Relaxed structures from a DFT study of the aqueous cleavage of the Si-N bond of Si(OH)3-NH2 (a cluster model of silicon nitride) by HF; 3 further explicit waters

They can include metastable forms and fragments. Learned potentials proposed many of the starting structures.

The reactants' complex (1 F, 12 H, 1 N, 6 O and 1 Si atoms, singlet), relaxed in B3LYP-D4 in a continuum of water:
21
pbc="F F F"
O 0.332 -0.764 -1.819
Si 1.554 -0.574 -0.788
O 2.957 -1.075 -1.428
O 1.8 0.863 -0.127
N 1.16 -1.694 0.616
F -0.007 1.93 1.189
O -1.096 -0.374 1.667
O -1.646 2.557 -0.75
O -2.063 -0.148 -0.959
H -0.613 -0.535 -1.535
H 2.973 -1.809 -2.06
H 1.068 1.335 0.42
H 1.921 -1.752 1.306
H 0.311 -1.342 1.127
H 0.956 -2.657 0.318
H -0.74 0.558 1.624
H -1.468 -0.491 2.554
H -1.036 2.405 0.022
H -2.378 3.087 -0.401
H -2.037 0.841 -0.967
H -1.948 -0.363 -0.008

The products' complex (1 F, 12 H, 1 N, 6 O and 1 Si atoms, singlet), relaxed in B3LYP-D4 in a continuum of water:
21
pbc="F F F"
O 1.017 0.635 -1.018
Si 2.187 -0.088 -0.241
O 1.935 -0.388 1.346
O 3.646 0.682 -0.23
N -0.891 1.815 0.396
F 2.475 -1.54 -0.945
O -0.872 -0.85 -2.119
O -0.496 -1.268 2.111
O -2.316 -0.673 0.155
H -0.074 1.398 -0.176
H 1.039 -0.722 1.616
H 3.95 1.066 -1.065
H -0.577 2.052 1.343
H -1.258 2.659 -0.053
H -3.2 -1.067 0.118
H -1.23 -0.365 -2.876
H -0.125 -0.279 -1.763
H -1.634 1.095 0.449
H -1.186 -1.129 1.416
H -0.488 -2.223 2.274
H -1.902 -0.812 -0.739

An intermediate (1 F, 12 H, 1 N, 6 O and 1 Si atoms, singlet), relaxed in B3LYP-D4 in a continuum of water:
21
pbc="F F F"
O 0.445 -0.018 1.76
Si -0.257 -1.298 0.934
O 0.361 -2.838 1.105
O -1.422 -0.989 -0.231
N 1.075 -1.031 -0.443
F -1.434 -1.537 2.153
O 1.151 2.491 0.825
O 1.096 1.667 -1.832
O -1.524 0.851 -2.292
H 0.041 0.158 2.623
H -0.083 -3.374 1.778
H -2.332 -1.064 0.094
H 2.021 -1.162 -0.07
H 0.968 -1.713 -1.199
H 1.063 -0.097 -0.888
H 0.888 1.609 1.179
H 0.433 3.088 1.083
H 0.149 1.497 -2.039
H 1.091 2.073 -0.935
H -1.517 0.196 -1.554
H -2.211 1.49 -2.052
